Relaxed structures from a DFT study of the etch step (*O)SiF3 + MeOH(g) → *OH + SiF3(OCH3)(g) (MeOH breaking the last Si-O back bond; once the site has reacted with 2 HF) on amorphous SiO2 with 4.1 OH per nm²

They can include metastable forms, forms that only their symmetry keeps from distorting, and reference structures, such as a clean host or a free molecule. Many lattices were held, and may come from another functional. Learned potentials proposed many of the starting structures, and made any amorphous part.

A slab (1 C, 3 F, 17 H, 60 O and 29 Si atoms), relaxed in r2SCAN+rVV10 with the first 34 atoms held:
110
Lattice="12.0481 0 0 -0.1842 12.0409 0 0 0 30" pbc="T T F"
H 6.495 8.504 6
H 1.397 2.37 6.221
H 5.891 4.253 6.189
H 11.44 11.547 6.235
O 0.269 11.591 6.618
O 0.771 2.226 6.933
O 8.161 3.645 7.092
H 10.633 4.226 7.212
Si 6.606 3.958 7.436
Si 6.571 8.685 7.449
Si 0.771 0.764 7.654
O 7.192 10.182 7.744
H 2.94 4.14 7.884
Si 9.444 3.98 8.027
O 5.941 2.668 8.148
O 7.549 7.546 8.092
O 5.076 8.57 8.086
O 2.237 0.405 8.21
O 6.488 5.182 8.481
O 9.145 0.083 8.704
O 11.695 0.874 8.784
O 9.067 5.368 8.81
O 3.884 10.753 8.875
O 9.703 2.679 8.951
Si 7.654 6.183 8.968
Si 7.948 10.878 9.001
Si 3.326 0.06 9.346
Si 10.2 1.178 9.301
Si 4.285 9.267 9.312
O 8.806 9.659 9.647
O 2.968 8.441 9.835
O 6.863 11.426 10.101
O 5.329 9.28 10.562
O 2.308 11.819 10.685
Si 2.964 4.267 9.346
O 2.969 5.866 9.485
Si 5.347 2.514 9.642
O 4.478 1.151 9.654
O 4.339 3.716 10.001
O 1.744 3.554 10.168
O 7.323 6.466 10.523
Si 2.856 7.017 10.583
O 6.598 2.621 10.658
O 10.269 1.043 10.906
Si 9.21 9.519 11.221
O 1.438 6.785 11.336
O 10.733 9.935 11.476
O 4.162 7.026 11.561
O 11.738 3.086 11.742
Si 1.304 3.239 11.71
Si 7.104 11.553 11.71
O 8.988 8.021 11.757
O 9.057 3.16 11.855
Si 4.976 8.401 11.915
Si 10.395 2.224 12.017
Si 7.553 2.538 11.958
Si 7.669 7.109 11.955
O 8.242 10.477 12.106
Si 2.038 0.257 12.152
O 7.805 0.957 12.181
O 2.036 1.884 12.249
O 0.343 11.769 12.279
O 6.413 7.985 12.528
O 1.722 4.517 12.643
Si 11.596 10.447 12.736
O 5.828 11.309 12.683
Si 1.216 6.061 12.778
O 4.004 9.219 12.902
O 7.999 5.996 13.062
O 0.519 9.223 13.146
O 6.769 3.163 13.229
O 2.759 11.56 13.271
O 11.742 6.084 13.352
O 10.438 1.575 13.487
O 2.031 7.048 13.798
H 7.338 3.638 13.883
Si 3.403 10.254 13.994
O 10.676 10.989 13.967
H 6.08 1.899 14.173
Si 1.254 8.39 14.341
Si 5.807 11.663 14.294
Si 10.93 0.469 14.565
Si 8.328 6.032 14.649
H 7.755 10.502 14.589
O 5.715 1.146 14.686
Si 11.339 6.444 14.914
O 2.351 9.428 14.928
O 4.612 10.77 14.928
O 0.416 0.736 15.028
O 8.32 4.437 14.982
O 9.751 6.718 14.959
O 7.225 11.204 14.985
H 6.328 6.817 15.278
O 0.1 7.812 15.327
O 7.259 6.906 15.495
H 0.57 1.495 15.599
O 9.904 0.529 15.809
H 8.344 4.047 15.868
O 11.799 5.284 15.932
H 11.291 4.474 16.071
H 7.706 11.832 16.43
F 10.64 2.684 16.656
F 8.293 2.631 16.907
Si 9.487 1.539 17.009
O 8.114 0.247 17.288
H 6.242 1.147 17.521
C 6.922 0.491 18.066
H 6.266 11.571 18.273
F 9.95 1.292 18.503
H 7.239 0.955 18.997

A slab (1 C, 3 F, 17 H, 60 O and 29 Si atoms), relaxed in r2SCAN+rVV10 with the first 34 atoms held:
110
Lattice="12.0481 0 0 -0.1842 12.0409 0 0 0 30" pbc="T T F"
H 6.495 8.504 6
H 1.397 2.37 6.221
H 5.891 4.253 6.189
H 11.44 11.547 6.235
O 0.269 11.591 6.618
O 0.771 2.226 6.933
O 8.161 3.645 7.092
H 10.633 4.226 7.212
Si 6.606 3.958 7.436
Si 6.571 8.685 7.449
Si 0.771 0.764 7.654
O 7.192 10.182 7.744
H 2.94 4.14 7.884
Si 9.444 3.98 8.027
O 5.941 2.668 8.148
O 7.549 7.546 8.092
O 5.076 8.57 8.086
O 2.237 0.405 8.21
O 6.488 5.182 8.481
O 9.145 0.083 8.704
O 11.695 0.874 8.784
O 9.067 5.368 8.81
O 3.884 10.753 8.875
O 9.703 2.679 8.951
Si 7.654 6.183 8.968
Si 7.948 10.878 9.001
Si 3.326 0.06 9.346
Si 10.2 1.178 9.301
Si 4.285 9.267 9.312
O 8.806 9.659 9.647
O 2.968 8.441 9.835
O 6.863 11.426 10.101
O 5.329 9.28 10.562
O 2.308 11.819 10.685
Si 2.963 4.265 9.346
O 2.955 5.864 9.482
Si 5.349 2.517 9.647
O 4.476 1.155 9.657
O 4.341 3.722 9.999
O 1.749 3.543 10.173
O 7.336 6.453 10.531
Si 2.855 7.016 10.58
O 6.591 2.638 10.679
O 10.262 1.033 10.902
Si 9.225 9.523 11.217
O 1.442 6.788 11.341
O 4.168 7.017 11.549
O 10.757 9.918 11.47
O 11.737 3.079 11.739
Si 1.305 3.233 11.713
Si 7.11 11.548 11.711
O 8.987 8.028 11.757
O 9.063 3.153 11.866
Si 4.973 8.397 11.907
Si 10.398 2.213 12.007
Si 7.551 2.548 11.979
Si 7.672 7.113 11.959
O 8.282 10.507 12.088
Si 2.044 0.246 12.159
O 7.773 0.964 12.205
O 2.026 1.875 12.261
O 0.35 11.758 12.328
O 6.41 7.988 12.518
O 1.712 4.515 12.645
O 5.838 11.255 12.668
Si 1.22 6.064 12.783
Si 11.594 10.428 12.75
O 3.988 9.202 12.891
O 7.994 6.027 13.104
O 0.52 9.214 13.172
O 6.797 3.197 13.258
O 2.774 11.556 13.278
O 11.747 6.103 13.359
O 10.456 1.528 13.456
O 2.044 7.042 13.804
H 7.309 3.711 13.914
Si 3.42 10.245 13.992
O 10.629 10.944 13.967
H 6.074 1.901 14.144
Si 5.816 11.658 14.273
Si 1.276 8.386 14.357
Si 10.814 0.417 14.566
O 5.621 1.136 14.551
Si 8.282 6.24 14.691
Si 11.348 6.467 14.922
O 2.372 9.427 14.935
H 7.499 10.298 14.874
O 4.649 10.733 14.915
O 7.26 11.232 14.946
O 9.771 6.778 14.964
H 6.387 7.313 15.216
O 0.203 0.649 15.258
O 8.031 4.736 15.267
O 7.336 7.386 15.347
O 0.133 7.811 15.355
H 8.745 0.057 15.5
O 9.608 0.515 15.713
H 0.388 1.492 15.681
F 10.411 2.767 15.9
O 11.773 5.286 15.932
H 11.242 4.482 15.982
H 8.277 4.513 16.181
O 7.733 1.747 16.51
H 6.244 3.19 16.658
Si 9.279 2.093 16.862
H 5.814 1.548 17.173
C 6.599 2.303 17.189
F 9.001 3.554 17.578
F 9.981 1.354 18.067
H 6.842 2.57 18.219

A slab (1 C, 3 F, 17 H, 60 O and 29 Si atoms), relaxed in r2SCAN+rVV10 with the first 34 atoms held:
110
Lattice="12.0481 0 0 -0.1842 12.0409 0 0 0 30" pbc="T T F"
H 6.495 8.504 6
H 1.397 2.37 6.221
H 5.891 4.253 6.189
H 11.44 11.547 6.235
O 0.269 11.591 6.618
O 0.771 2.226 6.933
O 8.161 3.645 7.092
H 10.633 4.226 7.212
Si 6.606 3.958 7.436
Si 6.571 8.685 7.449
Si 0.771 0.764 7.654
O 7.192 10.182 7.744
H 2.94 4.14 7.884
Si 9.444 3.98 8.027
O 5.941 2.668 8.148
O 7.549 7.546 8.092
O 5.076 8.57 8.086
O 2.237 0.405 8.21
O 6.488 5.182 8.481
O 9.145 0.083 8.704
O 11.695 0.874 8.784
O 9.067 5.368 8.81
O 3.884 10.753 8.875
O 9.703 2.679 8.951
Si 7.654 6.183 8.968
Si 7.948 10.878 9.001
Si 3.326 0.06 9.346
Si 10.2 1.178 9.301
Si 4.285 9.267 9.312
O 8.806 9.659 9.647
O 2.968 8.441 9.835
O 6.863 11.426 10.101
O 5.329 9.28 10.562
O 2.308 11.819 10.685
Si 2.963 4.266 9.346
O 2.955 5.864 9.484
Si 5.349 2.517 9.647
O 4.476 1.155 9.658
O 4.342 3.722 9.999
O 1.75 3.544 10.173
O 7.336 6.453 10.531
Si 2.855 7.017 10.582
O 6.594 2.637 10.676
O 10.262 1.034 10.902
Si 9.225 9.522 11.217
O 1.441 6.79 11.344
O 10.757 9.918 11.469
O 4.167 7.019 11.552
O 11.737 3.081 11.737
Si 1.304 3.235 11.713
Si 7.111 11.547 11.711
O 8.987 8.027 11.757
O 9.063 3.153 11.866
Si 4.974 8.398 11.908
Si 10.399 2.215 12.007
Si 7.551 2.548 11.977
Si 7.672 7.111 11.959
O 8.283 10.506 12.088
Si 2.043 0.247 12.159
O 7.772 0.964 12.204
O 2.025 1.876 12.261
O 0.349 11.76 12.327
O 6.411 7.988 12.518
O 1.711 4.516 12.647
Si 11.592 10.43 12.749
O 5.84 11.251 12.669
Si 1.218 6.065 12.785
O 3.989 9.203 12.892
O 7.994 6.023 13.102
O 0.519 9.217 13.171
O 6.791 3.195 13.253
O 2.773 11.557 13.277
O 11.744 6.104 13.362
O 10.458 1.531 13.456
O 2.041 7.045 13.806
H 7.299 3.702 13.917
Si 3.419 10.246 13.993
O 10.625 10.946 13.965
H 6.08 1.897 14.124
Si 5.817 11.655 14.273
Si 1.273 8.389 14.358
O 5.631 1.137 14.547
Si 10.811 0.418 14.566
Si 8.279 6.234 14.69
Si 11.344 6.47 14.924
O 2.37 9.428 14.935
H 7.51 10.3 14.862
O 4.647 10.736 14.916
O 7.26 11.231 14.948
O 9.765 6.778 14.964
H 6.378 7.292 15.221
O 0.201 0.645 15.26
O 8.03 4.728 15.263
O 7.326 7.374 15.347
O 0.126 7.817 15.353
H 8.741 0.068 15.5
O 9.607 0.52 15.714
H 0.389 1.492 15.671
F 10.433 2.76 15.906
O 11.771 5.294 15.938
H 11.241 4.49 16
H 8.262 4.509 16.18
O 7.753 1.786 16.54
H 5.794 2.37 16.594
Si 9.307 2.1 16.884
C 6.621 2.251 17.29
F 9.072 3.56 17.611
H 6.831 3.195 17.795
H 6.356 1.497 18.034
F 10.009 1.333 18.071

A slab (1 C, 3 F, 17 H, 60 O and 29 Si atoms), relaxed in r2SCAN+rVV10 with the first 34 atoms held:
110
Lattice="12.0481 0 0 -0.1842 12.0409 0 0 0 30" pbc="T T F"
H 6.495 8.504 6
H 1.397 2.37 6.221
H 5.891 4.253 6.189
H 11.44 11.547 6.235
O 0.269 11.591 6.618
O 0.771 2.226 6.933
O 8.161 3.645 7.092
H 10.633 4.226 7.212
Si 6.606 3.958 7.436
Si 6.571 8.685 7.449
Si 0.771 0.764 7.654
O 7.192 10.182 7.744
H 2.94 4.14 7.884
Si 9.444 3.98 8.027
O 5.941 2.668 8.148
O 7.549 7.546 8.092
O 5.076 8.57 8.086
O 2.237 0.405 8.21
O 6.488 5.182 8.481
O 9.145 0.083 8.704
O 11.695 0.874 8.784
O 9.067 5.368 8.81
O 3.884 10.753 8.875
O 9.703 2.679 8.951
Si 7.654 6.183 8.968
Si 7.948 10.878 9.001
Si 3.326 0.06 9.346
Si 10.2 1.178 9.301
Si 4.285 9.267 9.312
O 8.806 9.659 9.647
O 2.968 8.441 9.835
O 6.863 11.426 10.101
O 5.329 9.28 10.562
O 2.308 11.819 10.685
Si 2.967 4.269 9.348
O 2.979 5.868 9.485
Si 5.35 2.512 9.643
O 4.478 1.151 9.655
O 4.34 3.713 10.003
O 1.743 3.568 10.178
O 7.333 6.464 10.527
Si 2.863 7.018 10.583
O 6.606 2.624 10.654
O 10.269 1.037 10.905
Si 9.226 9.52 11.214
O 1.444 6.786 11.333
O 10.758 9.93 11.433
O 4.165 7.029 11.565
Si 1.304 3.243 11.717
Si 7.113 11.546 11.712
O 11.74 3.074 11.755
O 8.998 8.023 11.76
O 9.068 3.151 11.866
Si 4.981 8.404 11.916
Si 10.401 2.203 12.031
Si 7.561 2.538 11.955
Si 7.679 7.112 11.958
O 8.266 10.485 12.091
Si 2.041 0.265 12.152
O 7.799 0.957 12.186
O 2.049 1.893 12.25
O 0.343 11.794 12.297
O 6.42 7.988 12.526
O 1.706 4.525 12.658
Si 11.593 10.457 12.709
O 5.841 11.291 12.686
Si 1.21 6.074 12.775
O 4.006 9.221 12.901
O 8.003 6 13.075
O 0.545 9.25 13.109
O 6.769 3.175 13.218
O 11.727 6.108 13.337
O 2.771 11.576 13.271
O 10.449 1.549 13.495
O 2.012 7.063 13.804
H 7.319 3.641 13.889
O 10.617 10.943 13.913
Si 3.414 10.267 13.989
H 6.093 1.884 14.101
Si 1.253 8.427 14.321
Si 5.84 11.643 14.301
Si 10.782 0.392 14.596
O 5.785 1.14 14.662
Si 8.313 6.065 14.665
H 7.528 10.249 14.843
Si 11.346 6.501 14.892
O 2.356 9.447 14.921
O 4.626 10.769 14.926
O 9.753 6.713 14.975
O 7.252 11.162 14.984
O 8.23 4.486 15.07
O 0.225 0.614 15.199
H 6.334 6.906 15.299
O 0.068 7.888 15.294
O 7.274 7.02 15.464
H 8.816 0.042 15.566
O 9.67 0.475 15.769
H 11.625 4.458 15.824
H 0.347 1.299 15.86
O 11.871 5.381 15.932
H 8.384 4.141 15.969
H 7.123 2.033 16.353
F 11.152 2.76 16.806
C 7.46 2.161 17.38
O 8.611 3.043 17.384
H 7.723 1.188 17.797
H 6.679 2.629 17.978
Si 10.063 2.684 17.958
F 10.133 1.286 18.649
F 10.501 3.773 18.994

A slab (1 C, 3 F, 17 H, 60 O and 29 Si atoms), relaxed in r2SCAN+rVV10 with the first 34 atoms held:
110
Lattice="12.0481 0 0 -0.1842 12.0409 0 0 0 30" pbc="T T F"
H 6.495 8.504 6
H 1.397 2.37 6.221
H 5.891 4.253 6.189
H 11.44 11.547 6.235
O 0.269 11.591 6.618
O 0.771 2.226 6.933
O 8.161 3.645 7.092
H 10.633 4.226 7.212
Si 6.606 3.958 7.436
Si 6.571 8.685 7.449
Si 0.771 0.764 7.654
O 7.192 10.182 7.744
H 2.94 4.14 7.884
Si 9.444 3.98 8.027
O 5.941 2.668 8.148
O 7.549 7.546 8.092
O 5.076 8.57 8.086
O 2.237 0.405 8.21
O 6.488 5.182 8.481
O 9.145 0.083 8.704
O 11.695 0.874 8.784
O 9.067 5.368 8.81
O 3.884 10.753 8.875
O 9.703 2.679 8.951
Si 7.654 6.183 8.968
Si 7.948 10.878 9.001
Si 3.326 0.06 9.346
Si 10.2 1.178 9.301
Si 4.285 9.267 9.312
O 8.806 9.659 9.647
O 2.968 8.441 9.835
O 6.863 11.426 10.101
O 5.329 9.28 10.562
O 2.308 11.819 10.685
Si 2.953 4.264 9.35
O 2.965 5.863 9.492
Si 5.35 2.516 9.647
O 4.482 1.15 9.657
O 4.328 3.71 10.002
O 1.728 3.561 10.18
O 7.332 6.472 10.525
Si 2.862 7.019 10.586
O 6.597 2.652 10.669
O 10.264 1.034 10.904
Si 9.255 9.527 11.203
O 1.449 6.79 11.349
O 10.798 9.906 11.403
O 4.168 7.03 11.565
Si 1.295 3.233 11.724
Si 7.132 11.536 11.714
O 11.735 3.052 11.786
O 9.005 8.035 11.755
O 9.063 3.145 11.891
Si 7.68 7.133 11.947
Si 4.978 8.409 11.914
Si 10.389 2.183 12.05
Si 7.548 2.542 11.975
O 8.326 10.519 12.074
Si 2.052 0.263 12.155
O 7.776 0.96 12.175
O 2.054 1.889 12.252
O 0.36 11.777 12.304
O 6.422 8.006 12.52
O 1.711 4.517 12.654
Si 11.622 10.427 12.69
O 5.905 11.227 12.734
Si 1.221 6.062 12.784
O 4.001 9.222 12.899
O 7.999 6.03 13.074
O 0.575 9.217 13.084
O 6.763 3.139 13.263
O 11.736 6.096 13.345
O 2.791 11.587 13.276
O 10.415 1.491 13.496
O 2.025 7.04 13.824
H 7.267 3.682 13.905
O 10.648 10.881 13.9
Si 3.423 10.273 13.992
H 6.338 1.711 14.237
Si 1.271 8.417 14.316
Si 5.967 11.467 14.37
Si 10.741 0.324 14.591
Si 8.279 6.194 14.662
O 6.185 0.956 14.838
Si 11.334 6.509 14.878
O 2.359 9.449 14.919
O 4.633 10.741 14.945
O 9.75 6.772 14.968
H 7.391 9.793 14.959
O 7.281 10.751 15.026
O 0.152 0.604 15.244
O 8.034 4.675 15.18
H 6.358 7.182 15.24
O 7.305 7.31 15.345
O 0.084 7.883 15.297
H 8.641 11.759 15.527
O 9.58 0.313 15.713
H 0.237 1.345 15.848
O 11.764 5.27 15.837
H 8.384 4.33 16.025
H 11.842 5.443 16.779
H 6.85 2.797 16.897
H 8.022 1.463 16.974
F 11.256 2.462 17.33
O 8.751 3.367 17.429
C 7.682 2.376 17.457
Si 10.158 3.199 18.176
H 7.386 2.196 18.491
F 10.721 4.638 18.475
F 9.995 2.424 19.528

A slab (1 C, 3 F, 17 H, 60 O and 29 Si atoms), relaxed in r2SCAN+rVV10 with the first 34 atoms held:
110
Lattice="12.0481 0 0 -0.1842 12.0409 0 0 0 30" pbc="T T F"
H 6.495 8.504 6
H 1.397 2.37 6.221
H 5.891 4.253 6.189
H 11.44 11.547 6.235
O 0.269 11.591 6.618
O 0.771 2.226 6.933
O 8.161 3.645 7.092
H 10.633 4.226 7.212
Si 6.606 3.958 7.436
Si 6.571 8.685 7.449
Si 0.771 0.764 7.654
O 7.192 10.182 7.744
H 2.94 4.14 7.884
Si 9.444 3.98 8.027
O 5.941 2.668 8.148
O 7.549 7.546 8.092
O 5.076 8.57 8.086
O 2.237 0.405 8.21
O 6.488 5.182 8.481
O 9.145 0.083 8.704
O 11.695 0.874 8.784
O 9.067 5.368 8.81
O 3.884 10.753 8.875
O 9.703 2.679 8.951
Si 7.654 6.183 8.968
Si 7.948 10.878 9.001
Si 3.326 0.06 9.346
Si 10.2 1.178 9.301
Si 4.285 9.267 9.312
O 8.806 9.659 9.647
O 2.968 8.441 9.835
O 6.863 11.426 10.101
O 5.329 9.28 10.562
O 2.308 11.819 10.685
Si 2.958 4.27 9.347
O 2.969 5.868 9.493
O 4.481 1.151 9.657
Si 5.349 2.517 9.652
O 4.332 3.715 9.998
O 1.735 3.56 10.17
O 7.327 6.465 10.521
Si 2.858 7.021 10.59
O 6.574 2.644 10.706
O 10.273 1.055 10.906
Si 9.247 9.51 11.204
O 1.441 6.793 11.345
O 10.776 9.919 11.438
O 4.163 7.034 11.57
O 11.723 3.102 11.748
Si 1.291 3.248 11.711
O 9.009 8.018 11.743
Si 7.138 11.534 11.702
O 9.035 3.163 11.886
Si 7.679 7.119 11.945
Si 4.984 8.405 11.918
Si 10.382 2.234 12.022
Si 7.537 2.519 12.006
O 7.829 0.94 12.146
O 8.307 10.491 12.088
Si 2.044 0.262 12.155
O 2.022 1.889 12.246
O 0.354 11.767 12.306
O 6.435 8.015 12.503
O 1.713 4.523 12.647
Si 11.599 10.438 12.723
O 5.909 11.251 12.725
Si 1.214 6.069 12.786
O 4.019 9.239 12.902
O 7.999 6.024 13.068
O 0.517 9.222 13.152
O 2.785 11.585 13.278
O 6.778 2.986 13.358
O 11.736 6.095 13.352
O 10.443 1.571 13.487
O 2.027 7.054 13.809
O 10.625 10.964 13.926
H 7.213 3.638 13.956
Si 3.413 10.268 13.996
Si 1.255 8.397 14.351
Si 6.057 11.228 14.359
H 6.603 1.46 14.458
H 8.063 10.278 14.529
Si 10.874 0.434 14.556
Si 8.236 6.175 14.671
Si 11.32 6.457 14.909
O 2.35 9.448 14.922
O 7.165 10.138 14.863
O 4.63 10.757 14.946
O 6.653 0.633 14.983
O 9.733 6.727 14.954
O 0.34 0.657 15.094
O 8.018 4.632 15.122
H 7.126 8.08 15.209
O 0.088 7.824 15.328
O 7.166 7.131 15.401
H 0.475 1.403 15.688
O 9.776 0.482 15.752
O 11.779 5.302 15.935
H 8.182 4.258 15.996
H 11.308 4.466 16.036
H 7.369 0.537 16.545
F 10.76 2.551 16.631
F 8.42 2.707 16.858
Si 9.505 1.521 16.978
H 8.553 10.615 17.187
O 7.924 0.497 17.368
H 6.876 10.708 17.803
C 7.864 11.167 17.826
F 10.017 1.127 18.425
H 8.238 11.214 18.845

A slab (1 C, 3 F, 17 H, 60 O and 29 Si atoms), relaxed in r2SCAN+rVV10 with the first 34 atoms held:
110
Lattice="12.0481 0 0 -0.1842 12.0409 0 0 0 30" pbc="T T F"
H 6.495 8.504 6
H 1.397 2.37 6.221
H 5.891 4.253 6.189
H 11.44 11.547 6.235
O 0.269 11.591 6.618
O 0.771 2.226 6.933
O 8.161 3.645 7.092
H 10.633 4.226 7.212
Si 6.606 3.958 7.436
Si 6.571 8.685 7.449
Si 0.771 0.764 7.654
O 7.192 10.182 7.744
H 2.94 4.14 7.884
Si 9.444 3.98 8.027
O 5.941 2.668 8.148
O 7.549 7.546 8.092
O 5.076 8.57 8.086
O 2.237 0.405 8.21
O 6.488 5.182 8.481
O 9.145 0.083 8.704
O 11.695 0.874 8.784
O 9.067 5.368 8.81
O 3.884 10.753 8.875
O 9.703 2.679 8.951
Si 7.654 6.183 8.968
Si 7.948 10.878 9.001
Si 3.326 0.06 9.346
Si 10.2 1.178 9.301
Si 4.285 9.267 9.312
O 8.806 9.659 9.647
O 2.968 8.441 9.835
O 6.863 11.426 10.101
O 5.329 9.28 10.562
O 2.308 11.819 10.685
Si 2.959 4.275 9.346
O 2.976 5.872 9.494
Si 5.346 2.518 9.647
O 4.482 1.151 9.658
O 4.33 3.715 9.999
O 1.733 3.572 10.167
O 7.337 6.46 10.527
Si 2.86 7.023 10.592
O 6.581 2.651 10.687
O 10.273 1.058 10.906
Si 9.246 9.51 11.206
O 1.441 6.797 11.343
O 10.774 9.922 11.439
O 4.161 7.04 11.576
O 11.727 3.112 11.738
Si 1.296 3.258 11.71
Si 7.14 11.531 11.703
O 9.01 8.018 11.751
O 9.041 3.169 11.879
Si 4.987 8.409 11.923
Si 10.391 2.242 12.014
Si 7.543 2.526 11.981
Si 7.682 7.113 11.955
O 7.817 0.947 12.14
O 8.314 10.498 12.084
Si 2.041 0.271 12.152
O 2.029 1.898 12.233
O 0.345 11.786 12.303
O 6.436 8.008 12.509
O 1.718 4.532 12.646
Si 11.589 10.456 12.724
O 5.918 11.235 12.729
Si 1.217 6.078 12.787
O 4.028 9.245 12.911
O 8.004 6.017 13.083
O 0.518 9.248 13.151
O 6.767 3.017 13.319
O 2.784 11.593 13.27
O 11.741 6.102 13.357
O 10.45 1.585 13.479
O 2.025 7.072 13.806
H 7.227 3.62 13.948
O 10.608 10.991 13.923
Si 3.419 10.284 13.995
H 6.508 1.512 14.261
Si 1.255 8.418 14.345
Si 6.056 11.268 14.367
Si 10.929 0.462 14.545
Si 8.247 6.126 14.69
H 8.1 10.43 14.735
O 6.599 0.742 14.869
Si 11.346 6.459 14.92
O 2.352 9.465 14.92
O 7.176 10.242 14.945
O 4.628 10.792 14.944
O 0.417 0.709 14.996
O 9.749 6.645 14.998
O 8.007 4.586 15.18
H 7.137 8.023 15.248
O 0.078 7.852 15.314
O 7.174 7.074 15.424
O 9.899 0.606 15.8
H 8.598 4.165 15.82
H 0.522 1.054 15.893
O 11.874 5.321 15.933
H 7.564 1.265 15.996
H 11.316 4.588 16.212
O 8.016 1.819 16.7
F 9.898 3.265 16.773
Si 9.87 1.65 17.058
H 6.205 2.734 17.075
F 11.48 1.64 17.365
C 7.055 2.348 17.638
H 7.535 3.161 18.181
H 6.746 1.569 18.334
F 9.451 1.207 18.524

A slab (1 C, 3 F, 17 H, 60 O and 29 Si atoms), relaxed in r2SCAN+rVV10 with the first 34 atoms held:
110
Lattice="12.0481 0 0 -0.1842 12.0409 0 0 0 30" pbc="T T F"
H 6.495 8.504 6
H 1.397 2.37 6.221
H 5.891 4.253 6.189
H 11.44 11.547 6.235
O 0.269 11.591 6.618
O 0.771 2.226 6.933
O 8.161 3.645 7.092
H 10.633 4.226 7.212
Si 6.606 3.958 7.436
Si 6.571 8.685 7.449
Si 0.771 0.764 7.654
O 7.192 10.182 7.744
H 2.94 4.14 7.884
Si 9.444 3.98 8.027
O 5.941 2.668 8.148
O 7.549 7.546 8.092
O 5.076 8.57 8.086
O 2.237 0.405 8.21
O 6.488 5.182 8.481
O 9.145 0.083 8.704
O 11.695 0.874 8.784
O 9.067 5.368 8.81
O 3.884 10.753 8.875
O 9.703 2.679 8.951
Si 7.654 6.183 8.968
Si 7.948 10.878 9.001
Si 3.326 0.06 9.346
Si 10.2 1.178 9.301
Si 4.285 9.267 9.312
O 8.806 9.659 9.647
O 2.968 8.441 9.835
O 6.863 11.426 10.101
O 5.329 9.28 10.562
O 2.308 11.819 10.685
Si 2.969 4.27 9.347
O 2.979 5.868 9.489
Si 5.349 2.513 9.644
O 4.478 1.151 9.656
O 4.342 3.715 10.002
O 1.748 3.558 10.17
O 7.326 6.469 10.523
Si 2.863 7.02 10.588
O 6.598 2.618 10.664
O 10.27 1.045 10.905
Si 9.229 9.516 11.213
O 1.444 6.787 11.338
O 10.757 9.928 11.451
O 4.168 7.033 11.567
O 11.735 3.094 11.731
Si 1.303 3.244 11.709
Si 7.12 11.547 11.706
O 8.998 8.022 11.753
O 9.053 3.162 11.855
Si 4.984 8.406 11.922
Si 10.395 2.232 12.011
Si 7.551 2.534 11.966
Si 7.674 7.114 11.953
O 8.281 10.495 12.098
Si 2.043 0.259 12.154
O 7.813 0.952 12.179
O 2.03 1.887 12.25
O 0.35 11.771 12.302
O 6.43 8.006 12.522
O 1.714 4.52 12.648
Si 11.594 10.445 12.728
O 5.871 11.276 12.705
Si 1.214 6.066 12.779
O 4.01 9.231 12.902
O 8 6.002 13.06
O 0.508 9.223 13.156
O 6.77 3.127 13.252
O 11.735 6.096 13.342
O 2.774 11.574 13.276
O 10.451 1.583 13.48
O 2.025 7.052 13.802
H 7.315 3.642 13.893
O 10.632 10.979 13.934
Si 3.407 10.26 13.999
H 6.256 1.782 14.232
Si 1.251 8.392 14.347
Si 5.9 11.526 14.331
H 8.022 10.727 14.513
Si 10.857 0.449 14.56
Si 8.299 6.046 14.654
O 6.036 1.014 14.799
Si 11.309 6.463 14.895
O 9.724 6.768 14.918
O 2.345 9.438 14.925
O 4.612 10.763 14.947
O 8.31 4.459 15.01
O 7.197 10.766 15.018
O 0.304 0.687 15.141
O 0.092 7.813 15.328
O 7.144 6.777 15.512
H 7.066 7.734 15.493
O 9.719 0.466 15.714
H 0.453 1.487 15.653
H 8.25 4.083 15.899
O 11.718 5.286 15.918
H 11.185 4.488 16.022
H 7.605 11.636 16.461
F 10.443 2.628 16.563
F 8.094 2.514 16.847
Si 9.316 1.465 16.936
O 7.998 0.118 17.277
H 6.116 0.987 17.518
C 6.811 0.352 18.067
H 6.177 11.427 18.298
F 9.82 1.232 18.421
H 7.135 0.838 18.985
